Relaxed point defects in SiC (P3m1)

Each is one defect in a periodic cell, named by the atoms that it adds and removes. Nearby atoms may have rearranged, and its site needn't be the most stable one. Unless it was free, the lattice is the bulk crystal's, which may come from another functional.

One interstitial Cu atom (C280CuSi280, charge +1), relaxed in r2SCAN:
561
Lattice="-6.1576 -10.6652 0 12.3152 -5.3326 0 1.5394 -7.9989 35.2431" pbc="T T T"
C 6.156 -15.998 1.872
C 1.54 -13.331 1.878
C 4.616 -13.329 1.874
C 7.694 -13.327 1.869
C -3.076 -10.67 1.87
C 0.006 -10.666 1.872
C 3.08 -10.663 1.878
C 6.156 -10.661 1.874
C 9.239 -10.661 1.871
C -1.532 -7.995 1.869
C 1.546 -7.997 1.874
C 4.621 -7.997 1.878
C 7.699 -7.997 1.878
C 10.778 -7.998 1.878
C 0.006 -5.33 1.873
C 3.082 -5.332 1.878
C 6.16 -5.333 1.878
C 9.238 -5.332 1.878
C 1.542 -2.669 1.873
C 4.621 -2.67 1.874
Si 3.078 -14.22 2.506
Si 6.15 -14.222 2.489
Si -4.623 -11.559 2.489
Si -1.529 -11.561 2.49
Si 1.544 -11.555 2.506
Si 4.619 -11.552 2.505
Si 7.697 -11.543 2.489
Si -3.076 -8.887 2.464
Si 0.013 -8.89 2.49
Si 3.084 -8.886 2.507
Si 6.159 -8.884 2.506
Si 9.238 -8.884 2.505
Si -1.535 -6.211 2.489
Si 1.544 -6.22 2.506
Si 4.621 -6.22 2.508
Si 7.699 -6.221 2.507
Si 10.775 -6.222 2.505
Si 0.002 -3.554 2.504
Si 3.082 -3.556 2.506
Si 6.161 -3.558 2.507
C -3.075 -8.886 4.328
C 0.005 -14.226 4.404
C 3.075 -14.221 4.403
C 6.133 -14.226 4.389
C -4.635 -11.571 4.389
C -1.516 -11.574 4.39
C 1.544 -11.555 4.405
C 4.62 -11.552 4.403
C 7.692 -11.526 4.389
C 0.03 -8.894 4.39
C 3.089 -8.887 4.404
C 6.159 -8.88 4.404
C 9.238 -8.885 4.403
C -1.53 -6.195 4.389
C 1.544 -6.22 4.404
C 4.621 -6.22 4.405
C 7.699 -6.222 4.403
C 10.776 -6.22 4.403
C 0.001 -3.554 4.403
C 3.081 -3.556 4.404
Si 6.152 -16 5.026
Si -1.53 -13.35 5.032
Si 1.539 -13.334 5.03
Si 4.601 -13.327 5.031
Si 7.616 -13.282 4.958
Si -3.075 -10.761 4.958
Si 0.01 -10.669 5.027
Si 3.082 -10.663 5.03
Si 9.239 -10.656 5.026
Si 6.148 -10.649 5.031
Si -1.455 -7.952 4.958
Si 1.561 -7.995 5.032
Si 4.623 -7.994 5.032
Si 7.699 -7.995 5.03
Si 10.777 -7.997 5.029
Si 0.013 -5.322 5.031
Si 3.084 -5.333 5.032
Si 6.161 -5.336 5.031
Si 9.234 -5.333 5.029
Si 1.538 -2.68 5.032
Cu -3.081 -8.893 6.306
C 3.074 -16 6.918
C 6.131 -16.012 6.917
C -1.533 -13.343 6.922
C 1.542 -13.338 6.919
C 4.609 -13.33 6.92
C 7.631 -13.29 6.947
C -3.074 -10.745 6.948
C 0.031 -10.682 6.918
C 3.087 -10.666 6.92
C 6.154 -10.655 6.921
C 9.237 -10.634 6.917
C -1.471 -7.962 6.946
C 1.553 -7.998 6.922
C 4.623 -7.996 6.92
C 7.697 -7.993 6.918
C 10.775 -7.997 6.918
C 0.007 -5.327 6.921
C 3.082 -5.333 6.921
C 6.16 -5.335 6.92
C 1.538 -2.674 6.922
Si 7.61 -15.159 7.623
Si 1.538 -15.113 7.552
Si 4.598 -15.107 7.554
Si -3.076 -12.484 7.567
Si 0.009 -12.461 7.554
Si 3.073 -12.442 7.553
Si 6.123 -12.421 7.565
Si 9.237 -12.342 7.621
Si -1.45 -9.828 7.622
Si 1.561 -9.774 7.554
Si 4.618 -9.768 7.553
Si 7.688 -9.759 7.554
Si 10.787 -9.764 7.554
Si 0.036 -7.093 7.566
Si 3.09 -7.107 7.554
Si 6.159 -7.108 7.553
Si 9.235 -7.109 7.552
Si 12.31 -7.124 7.554
Si 4.624 -4.453 7.554
Si 1.546 -4.447 7.555
C 6.158 -17.777 9.44
C 1.54 -15.11 9.439
C 4.617 -15.109 9.439
C -3.077 -12.451 9.449
C 0.001 -12.445 9.44
C 3.077 -12.442 9.44
C 6.151 -12.438 9.448
C 1.542 -9.776 9.441
C 4.618 -9.775 9.44
C 7.697 -9.775 9.44
C 10.778 -9.776 9.44
C 0.008 -7.108 9.448
C 3.082 -7.109 9.441
C 6.16 -7.111 9.439
C 9.238 -7.11 9.438
C 1.542 -4.445 9.441
C 4.62 -4.447 9.441
C 7.69 -15.113 9.471
C 9.237 -12.435 9.47
C -1.531 -9.781 9.471
Si 4.617 -16.887 10.071
Si 0.001 -14.224 10.072
Si 3.076 -14.22 10.071
Si 6.144 -14.214 10.086
Si -4.618 -11.569 10.086
Si -1.537 -11.569 10.086
Si 1.54 -11.555 10.073
Si 4.611 -11.549 10.077
Si 7.686 -11.545 10.085
Si -3.078 -8.888 10.082
Si 0.014 -8.882 10.086
Si 3.082 -8.885 10.073
Si 6.156 -8.885 10.072
Si 9.237 -8.886 10.071
Si -1.526 -6.214 10.086
Si 1.548 -6.219 10.078
Si 4.622 -6.222 10.072
Si 7.697 -6.222 10.071
Si 0.003 -3.557 10.073
Si 3.082 -3.563 10.078
C 4.619 -16.887 11.955
C 7.697 -16.89 11.964
C -3.077 -14.224 11.961
C 0.001 -14.222 11.956
C 3.079 -14.221 11.956
C 6.155 -14.219 11.963
C 9.237 -14.221 11.96
C -1.539 -11.558 11.964
C 1.539 -11.554 11.957
C 4.616 -11.553 11.959
C 7.695 -11.553 11.963
C 10.779 -11.553 11.964
C 0.003 -8.887 11.964
C 3.079 -8.887 11.957
C 6.158 -8.888 11.956
C 9.237 -8.888 11.955
C 12.317 -8.889 11.957
C 1.543 -6.221 11.961
C 4.62 -6.223 11.957
C 7.698 -6.222 11.955
Si 3.079 -15.999 12.592
Si 6.156 -15.999 12.596
Si -4.617 -13.335 12.597
Si -1.538 -13.336 12.597
Si 1.539 -13.333 12.592
Si 4.615 -13.33 12.596
Si 7.696 -13.331 12.597
Si -3.078 -10.667 12.597
Si 0.002 -10.667 12.597
Si 3.078 -10.664 12.594
Si 6.155 -10.664 12.596
Si 9.237 -10.663 12.596
Si -1.538 -7.999 12.597
Si 1.543 -7.998 12.597
Si 4.619 -7.999 12.593
Si 7.697 -7.999 12.592
Si 10.777 -7.999 12.592
Si 0.004 -5.332 12.597
Si 3.082 -5.335 12.597
Si 6.159 -5.334 12.592
C 0.001 -15.999 14.482
C 3.079 -15.999 14.482
C 6.157 -15.999 14.484
C -4.618 -13.333 14.486
C -1.539 -13.333 14.485
C 1.539 -13.332 14.483
C 4.617 -13.332 14.484
C 7.697 -13.332 14.485
C -3.079 -10.666 14.485
C 0 -10.666 14.485
C 3.078 -10.665 14.484
C 6.156 -10.666 14.484
C 9.236 -10.666 14.484
C -1.539 -8 14.485
C 1.54 -7.999 14.486
C 4.619 -8 14.483
C 7.697 -8 14.482
C 10.776 -8 14.482
C 0.001 -5.333 14.485
C 3.08 -5.334 14.486
Si 1.54 -16.888 15.111
Si 4.618 -16.888 15.112
Si 7.697 -16.888 15.113
Si -3.078 -14.222 15.114
Si 0.001 -14.222 15.112
Si 3.078 -14.222 15.112
Si 6.157 -14.221 15.113
Si 9.236 -14.221 15.113
Si -1.539 -11.556 15.113
Si 1.54 -11.555 15.113
Si 4.617 -11.554 15.113
Si 7.696 -11.554 15.113
Si 10.776 -11.554 15.113
Si 0.001 -8.888 15.113
Si 3.08 -8.888 15.113
Si 6.157 -8.888 15.112
Si 9.236 -8.888 15.112
Si 12.315 -8.889 15.113
Si 1.541 -6.222 15.114
Si 4.62 -6.223 15.112
C 1.54 -16.888 16.996
C 4.618 -16.887 16.996
C 7.697 -16.887 16.997
C -3.078 -14.221 16.998
C 0.001 -14.221 16.997
C 3.079 -14.221 16.996
C 6.158 -14.221 16.997
C 9.237 -14.221 16.997
C -1.539 -11.555 16.997
C 1.54 -11.555 16.997
C 4.618 -11.555 16.997
C 7.697 -11.555 16.997
C 10.776 -11.555 16.997
C 0.001 -8.888 16.997
C 3.08 -8.888 16.997
C 6.158 -8.888 16.996
C 9.237 -8.888 16.996
C 12.315 -8.888 16.997
C 1.54 -6.222 16.998
C 4.619 -6.222 16.997
Si 3.079 -17.776 17.626
Si 6.158 -17.776 17.626
Si -1.538 -15.11 17.626
Si 1.54 -15.11 17.626
Si 4.618 -15.11 17.626
Si 7.697 -15.11 17.626
Si -3.078 -12.443 17.627
Si 0.001 -12.444 17.626
Si 3.079 -12.444 17.626
Si 6.158 -12.443 17.626
Si 9.237 -12.443 17.626
Si -1.539 -9.777 17.626
Si 1.541 -9.777 17.626
Si 4.619 -9.777 17.626
Si 7.698 -9.777 17.626
Si 10.776 -9.777 17.626
Si 0.001 -7.111 17.627
Si 3.08 -7.111 17.627
Si 6.159 -7.111 17.626
Si 1.54 -4.444 17.627
C 3.08 -17.776 19.512
C 6.158 -17.776 19.512
C -4.617 -15.109 19.513
C -1.538 -15.109 19.512
C 1.54 -15.11 19.512
C 4.619 -15.11 19.512
C 7.698 -15.109 19.512
C -3.078 -12.443 19.512
C 0.001 -12.443 19.512
C 3.079 -12.443 19.512
C 6.158 -12.443 19.512
C 9.237 -12.443 19.512
C -1.539 -9.777 19.512
C 1.54 -9.777 19.512
C 4.619 -9.777 19.512
C 7.698 -9.777 19.512
C 10.776 -9.777 19.512
C 0.001 -7.11 19.512
C 3.08 -7.11 19.512
C 6.159 -7.111 19.512
Si 4.619 -18.665 20.139
Si 7.698 -18.664 20.139
Si -3.078 -15.998 20.139
Si 0.001 -15.998 20.139
Si 3.08 -15.998 20.139
Si 6.158 -15.998 20.139
Si 9.237 -15.998 20.139
Si -1.538 -13.332 20.139
Si 1.54 -13.332 20.139
Si 4.619 -13.332 20.139
Si 7.698 -13.332 20.139
Si 10.777 -13.332 20.139
Si 0.001 -10.665 20.139
Si 3.08 -10.666 20.139
Si 6.159 -10.666 20.139
Si 9.237 -10.666 20.139
Si 12.316 -10.665 20.139
Si 1.54 -7.999 20.139
Si 4.619 -7.999 20.139
Si 7.698 -7.999 20.139
C 4.619 -18.664 22.025
C 7.698 -18.664 22.025
C -3.078 -15.997 22.025
C 0.001 -15.998 22.025
C 3.08 -15.998 22.025
C 6.158 -15.998 22.025
C 9.237 -15.998 22.025
C -1.539 -13.331 22.025
C 1.54 -13.331 22.025
C 4.619 -13.331 22.025
C 7.698 -13.332 22.025
C 10.777 -13.331 22.025
C 0.001 -10.665 22.025
C 3.08 -10.665 22.025
C 6.159 -10.665 22.025
C 9.237 -10.665 22.025
C 12.316 -10.665 22.025
C 1.54 -7.999 22.025
C 4.619 -7.999 22.025
C 7.698 -7.999 22.025
Si 6.159 -19.553 22.656
Si -1.538 -16.886 22.656
Si 1.54 -16.886 22.656
Si 4.619 -16.887 22.656
Si 7.698 -16.887 22.656
Si -3.078 -14.22 22.656
Si 0.001 -14.22 22.656
Si 3.08 -14.22 22.656
Si 6.159 -14.22 22.656
Si 9.237 -14.22 22.656
Si -1.538 -11.554 22.656
Si 1.54 -11.554 22.656
Si 4.619 -11.554 22.656
Si 7.698 -11.554 22.656
Si 10.777 -11.554 22.656
Si 0.001 -8.888 22.656
Si 3.08 -8.887 22.656
Si 6.159 -8.887 22.656
Si 9.237 -8.888 22.656
Si 1.54 -6.221 22.656
C 3.08 -19.552 24.548
C 6.159 -19.553 24.548
C -1.538 -16.886 24.548
C 1.541 -16.886 24.548
C 4.62 -16.886 24.548
C 7.698 -16.886 24.548
C -3.078 -14.22 24.548
C 0.001 -14.22 24.548
C 3.08 -14.22 24.548
C 6.159 -14.22 24.548
C 9.238 -14.22 24.548
C -1.538 -11.553 24.548
C 1.54 -11.553 24.548
C 4.619 -11.553 24.548
C 7.698 -11.554 24.548
C 10.777 -11.554 24.548
C 0.001 -8.887 24.548
C 3.08 -8.887 24.548
C 6.159 -8.887 24.548
C 1.541 -6.221 24.548
Si 1.541 -18.663 25.172
Si 4.619 -18.664 25.172
Si 7.698 -18.664 25.172
Si -3.078 -15.997 25.172
Si 0.001 -15.997 25.172
Si 3.08 -15.997 25.172
Si 6.159 -15.997 25.172
Si 9.238 -15.997 25.172
Si -1.538 -13.331 25.172
Si 1.54 -13.331 25.172
Si 4.62 -13.331 25.172
Si 7.698 -13.331 25.172
Si 10.777 -13.331 25.172
Si 0.001 -10.665 25.172
Si 3.08 -10.664 25.172
Si 6.159 -10.664 25.172
Si 9.238 -10.665 25.172
Si 12.316 -10.665 25.172
Si 1.54 -7.998 25.172
Si 4.619 -7.998 25.172
C 6.159 -21.33 27.06
C 1.541 -18.664 27.059
C 4.619 -18.664 27.059
C 7.698 -18.664 27.06
C -3.078 -15.997 27.06
C 0.001 -15.998 27.059
C 3.08 -15.998 27.059
C 6.159 -15.997 27.059
C 9.238 -15.997 27.06
C -1.538 -13.331 27.059
C 1.54 -13.331 27.059
C 4.62 -13.331 27.059
C 7.698 -13.331 27.059
C 10.777 -13.331 27.06
C 0.001 -10.665 27.059
C 3.08 -10.665 27.059
C 6.159 -10.665 27.059
C 9.238 -10.665 27.059
C 1.541 -7.998 27.059
C 4.619 -7.998 27.059
Si 4.619 -20.441 27.684
Si 7.698 -20.441 27.684
Si 0.001 -17.775 27.684
Si 3.08 -17.775 27.684
Si 6.159 -17.775 27.684
Si 9.237 -17.774 27.684
Si -1.538 -15.108 27.684
Si 1.541 -15.109 27.683
Si 4.62 -15.109 27.683
Si 7.698 -15.109 27.684
Si 10.777 -15.108 27.684
Si 0.001 -12.442 27.684
Si 3.08 -12.442 27.683
Si 6.159 -12.442 27.684
Si 9.237 -12.442 27.684
Si 12.316 -12.442 27.684
Si 1.54 -9.776 27.684
Si 4.619 -9.776 27.683
Si 7.698 -9.776 27.684
Si 3.08 -7.109 27.684
C 4.619 -20.442 29.572
C 7.699 -20.441 29.572
C -3.077 -17.775 29.572
C 0.002 -17.775 29.572
C 3.08 -17.775 29.572
C 6.159 -17.775 29.572
C 9.238 -17.775 29.572
C -1.538 -15.108 29.572
C 1.541 -15.109 29.572
C 4.62 -15.109 29.572
C 7.699 -15.109 29.572
C 10.777 -15.108 29.572
C 0.002 -12.442 29.572
C 3.08 -12.442 29.571
C 6.159 -12.443 29.572
C 9.238 -12.443 29.572
C 12.317 -12.442 29.572
C 1.541 -9.776 29.572
C 4.62 -9.776 29.572
C 7.699 -9.776 29.572
Si 7.698 -22.218 30.2
Si 0.002 -19.553 30.199
Si 3.08 -19.553 30.2
Si 6.159 -19.552 30.199
Si 9.238 -19.552 30.2
Si -1.538 -16.886 30.199
Si 1.541 -16.886 30.199
Si 4.62 -16.886 30.2
Si 7.698 -16.886 30.2
Si 10.777 -16.885 30.2
Si 0.002 -14.219 30.199
Si 3.081 -14.22 30.199
Si 6.159 -14.22 30.2
Si 9.238 -14.22 30.201
Si 12.317 -14.22 30.2
Si 1.541 -11.553 30.199
Si 4.62 -11.554 30.199
Si 7.698 -11.554 30.2
Si 10.777 -11.554 30.2
Si 3.08 -8.887 30.199
C 7.698 -22.218 32.094
C 0.001 -19.553 32.094
C 3.08 -19.552 32.095
C 6.158 -19.552 32.094
C 9.238 -19.552 32.094
C -1.538 -16.886 32.094
C 1.541 -16.886 32.094
C 4.62 -16.885 32.094
C 7.698 -16.886 32.095
C 10.777 -16.886 32.095
C 0.002 -14.219 32.094
C 3.081 -14.22 32.093
C 6.16 -14.22 32.095
C 9.238 -14.22 32.096
C 12.317 -14.22 32.095
C 1.542 -11.553 32.094
C 4.62 -11.554 32.093
C 7.698 -11.554 32.095
C 10.777 -11.553 32.095
C 3.08 -8.887 32.094
Si 1.541 -20.442 32.715
Si 4.619 -20.441 32.715
Si 7.697 -20.44 32.713
Si -3.077 -17.775 32.713
Si 0.002 -17.775 32.713
Si 3.081 -17.775 32.714
Si 6.159 -17.774 32.715
Si 9.238 -17.774 32.715
Si -1.537 -15.108 32.713
Si 1.542 -15.108 32.713
Si 4.621 -15.108 32.715
Si 7.699 -15.109 32.716
Si 10.778 -15.108 32.716
Si 0.003 -12.441 32.714
Si 3.081 -12.443 32.714
Si 6.16 -12.443 32.715
Si 9.238 -12.443 32.716
Si 12.316 -12.442 32.715
Si 1.541 -9.776 32.714
Si 4.62 -9.777 32.713
C 6.158 -23.106 34.605
C 1.541 -20.442 34.605
C 4.618 -20.44 34.606
C 7.696 -20.439 34.603
C -3.077 -17.774 34.604
C 0.002 -17.775 34.604
C 3.081 -17.774 34.605
C 6.158 -17.773 34.606
C 9.237 -17.774 34.605
C -1.537 -15.108 34.604
C 1.544 -15.107 34.603
C 4.621 -15.108 34.605
C 7.699 -15.108 34.607
C 10.778 -15.108 34.607
C 0.003 -12.441 34.605
C 3.082 -12.443 34.604
C 6.16 -12.443 34.606
C 9.238 -12.442 34.607
C 1.542 -9.776 34.605
C 4.62 -9.778 34.603
Si 3.08 -21.33 35.229
Si 6.156 -21.328 35.226
Si -1.537 -18.667 35.22
Si 1.543 -18.664 35.223
Si 4.62 -18.663 35.229
Si 7.696 -18.661 35.226
Si -3.08 -15.995 35.22
Si 0.005 -15.995 35.22
Si 3.084 -15.996 35.226
Si 6.16 -15.996 35.23
Si 9.238 -15.997 35.229
Si -1.537 -13.328 35.223
Si 1.544 -13.33 35.225
Si 4.621 -13.331 35.229
Si 7.699 -13.332 35.23
Si 10.777 -13.331 35.229
Si 0.002 -10.664 35.228
Si 3.081 -10.667 35.225
Si 6.16 -10.668 35.226
Si 1.54 -7.999 35.223

One interstitial B atom (BC126Si126, charge +3), loosely relaxed in r2SCAN:
253
Lattice="9.2364 0 0 4.6182 7.9989 0 0 0 35.2431" pbc="T T T"
C 0.005 0.01 1.906
C 3.081 0.011 1.903
C 6.161 0.011 1.875
C 4.622 2.678 1.876
C 7.699 2.677 1.877
C 10.78 2.681 1.877
C 6.161 5.345 1.906
C 9.243 5.343 1.878
C 12.316 5.343 1.877
Si 6.164 7.123 2.431
Si 3.084 1.804 2.47
Si 6.162 1.79 2.476
Si 9.243 1.805 2.47
Si 4.611 4.451 2.472
Si 7.716 4.451 2.471
Si 10.782 4.457 2.483
Si 9.253 7.116 2.471
Si 12.309 7.116 2.471
C 3.088 1.811 4.39
C 6.166 1.791 4.395
C 9.245 1.809 4.391
C 4.613 4.452 4.392
C 7.722 4.45 4.392
C 10.786 4.457 4.404
C 9.259 7.116 4.391
C 12.312 7.117 4.391
C 6.168 7.125 4.559
Si 3.164 0.059 4.932
Si 9.165 0.059 4.936
Si 6.166 5.252 4.935
Si 6.165 0.016 5.004
Si 4.629 2.677 5.004
Si 7.698 2.675 5.005
Si 10.782 2.686 5.016
Si 9.252 5.34 5.016
Si 12.313 5.341 5.017
B 6.169 7.123 6.286
C 6.161 0.001 6.9
C 4.614 2.679 6.9
C 7.711 2.68 6.899
C 10.78 2.692 6.91
C 9.253 5.335 6.91
C 12.31 5.335 6.912
C 6.158 5.466 6.868
C 4.728 7.943 6.867
C 7.599 7.947 6.863
Si 4.637 0.905 7.564
Si 7.678 0.907 7.564
Si 1.541 0.996 7.631
Si 6.16 3.536 7.564
Si 3.078 3.565 7.571
Si 9.243 3.565 7.571
Si 4.539 6.183 7.63
Si 7.783 6.177 7.633
Si 10.78 6.224 7.569
C 4.604 0.885 9.417
C 7.71 0.884 9.416
C 3.079 3.559 9.434
C 6.157 3.576 9.415
C 9.235 3.559 9.434
C 10.776 6.225 9.433
C 1.538 0.896 9.453
C 4.617 6.224 9.453
C 7.698 6.223 9.455
Si 3.079 1.789 10.101
Si 6.155 1.779 10.072
Si 9.23 1.788 10.103
Si 4.61 4.438 10.102
Si 7.7 4.437 10.103
Si 10.773 4.445 10.094
Si 6.155 7.113 10.104
Si 9.244 7.11 10.101
Si 12.303 7.11 10.101
C 6.153 1.777 11.935
C 3.075 1.776 11.952
C 9.23 1.776 11.953
C 4.615 4.442 11.953
C 7.69 4.442 11.954
C 10.771 4.443 11.951
C 6.153 7.109 11.953
C 9.232 7.11 11.952
C 12.31 7.11 11.952
Si 4.611 2.663 12.611
Si 7.69 2.663 12.611
Si 10.769 2.665 12.613
Si 6.15 5.33 12.615
Si 9.231 5.329 12.613
Si 12.307 5.329 12.613
Si 7.691 7.996 12.614
Si 10.769 7.996 12.61
Si 13.847 7.996 12.614
C 4.61 2.659 14.478
C 7.685 2.659 14.479
C 10.765 2.66 14.479
C 6.147 5.327 14.481
C 9.226 5.326 14.48
C 12.305 5.327 14.48
C 7.687 7.993 14.48
C 10.766 7.995 14.477
C 13.845 7.992 14.48
Si 3.071 1.773 15.128
Si 6.15 1.774 15.13
Si 9.229 1.773 15.128
Si 4.611 4.44 15.129
Si 7.689 4.44 15.129
Si 10.768 4.44 15.129
Si 6.15 7.107 15.13
Si 9.229 7.107 15.128
Si 12.308 7.107 15.128
C 3.074 1.776 16.995
C 6.152 1.776 16.996
C 9.231 1.776 16.995
C 4.613 4.442 16.996
C 7.692 4.442 16.996
C 10.77 4.442 16.996
C 6.152 7.108 16.996
C 9.231 7.109 16.995
C 12.309 7.109 16.995
Si 1.536 0.889 17.638
Si 4.615 0.889 17.639
Si 7.694 0.889 17.638
Si 3.075 3.556 17.638
Si 6.155 3.555 17.639
Si 9.233 3.555 17.639
Si 4.615 6.222 17.639
Si 7.694 6.222 17.639
Si 10.773 6.222 17.638
C 1.54 0.893 19.513
C 4.619 0.893 19.513
C 7.698 0.893 19.512
C 3.08 3.559 19.513
C 6.158 3.56 19.513
C 9.237 3.559 19.513
C 4.619 6.226 19.513
C 7.698 6.226 19.513
C 10.777 6.226 19.513
Si 3.082 0.007 20.148
Si 6.161 0.007 20.148
Si 9.239 0.007 20.148
Si 1.543 2.673 20.148
Si 4.622 2.673 20.148
Si 7.7 2.673 20.147
Si 3.082 5.339 20.148
Si 6.161 5.339 20.148
Si 9.24 5.339 20.148
C 0.006 0.01 22.028
C 3.085 0.01 22.029
C 6.163 0.01 22.028
C 1.545 2.676 22.028
C 4.624 2.677 22.028
C 7.703 2.677 22.028
C 3.085 5.343 22.028
C 6.163 5.343 22.028
C 9.242 5.343 22.028
Si 3.087 1.79 22.66
Si 6.166 1.79 22.659
Si 9.244 1.79 22.66
Si 4.626 4.456 22.66
Si 7.705 4.456 22.66
Si 10.784 4.456 22.659
Si 6.166 7.122 22.66
Si 9.245 7.122 22.66
Si 12.323 7.123 22.659
C 3.089 1.792 24.553
C 6.167 1.792 24.553
C 9.246 1.793 24.553
C 4.628 4.459 24.553
C 7.707 4.459 24.553
C 10.786 4.459 24.553
C 6.168 7.125 24.554
C 9.246 7.125 24.553
C 12.325 7.125 24.553
Si 0.007 0.013 25.169
Si 3.086 0.013 25.17
Si 6.165 0.013 25.169
Si 1.547 2.679 25.169
Si 4.626 2.679 25.169
Si 7.704 2.679 25.169
Si 3.086 5.345 25.17
Si 6.165 5.345 25.169
Si 9.244 5.345 25.169
C 3.083 0.012 27.066
C 6.162 0.012 27.065
C 9.241 0.012 27.066
C 4.623 2.678 27.065
C 7.702 2.678 27.065
C 10.78 2.678 27.065
C 6.162 5.345 27.066
C 9.241 5.344 27.066
C 12.32 5.345 27.066
Si 1.541 0.899 27.676
Si 4.621 0.899 27.676
Si 7.699 0.899 27.676
Si 3.081 3.565 27.676
Si 6.16 3.564 27.675
Si 9.238 3.565 27.676
Si 4.62 6.231 27.676
Si 7.699 6.231 27.676
Si 10.778 6.231 27.676
C 1.538 0.896 29.579
C 4.617 0.897 29.579
C 7.696 0.897 29.579
C 3.078 3.563 29.579
C 6.157 3.563 29.579
C 9.235 3.563 29.578
C 4.617 6.229 29.579
C 7.696 6.229 29.579
C 10.775 6.229 29.579
Si 3.075 1.783 30.186
Si 6.154 1.784 30.187
Si 9.233 1.783 30.186
Si 4.615 4.45 30.187
Si 7.694 4.45 30.186
Si 10.772 4.45 30.187
Si 6.154 7.116 30.186
Si 9.233 7.116 30.186
Si 12.312 7.116 30.187
C 3.072 1.781 32.1
C 6.151 1.781 32.105
C 9.23 1.781 32.1
C 4.612 4.448 32.101
C 7.691 4.448 32.101
C 10.77 4.448 32.099
C 6.151 7.114 32.101
C 9.23 7.114 32.1
C 12.309 7.114 32.101
Si 1.536 0.895 32.692
Si 4.613 0.894 32.694
Si 7.695 0.894 32.694
Si 3.075 3.561 32.693
Si 6.154 3.563 32.694
Si 9.233 3.561 32.692
Si 4.614 6.228 32.693
Si 7.694 6.228 32.692
Si 10.772 6.227 32.693
C 1.537 0.896 34.614
C 4.615 0.896 34.614
C 7.697 0.896 34.615
C 3.077 3.562 34.608
C 6.156 3.564 34.615
C 9.234 3.562 34.608
C 4.617 6.229 34.615
C 7.695 6.228 34.613
C 10.774 6.229 34.609
Si 3.078 0.009 35.198
Si 6.158 0.008 35.202
Si 9.239 0.008 35.2
Si 4.618 2.677 35.202
Si 7.699 2.677 35.203
Si 10.776 2.679 35.2
Si 6.159 5.345 35.2
Si 9.24 5.34 35.201
Si 12.313 5.341 35.2
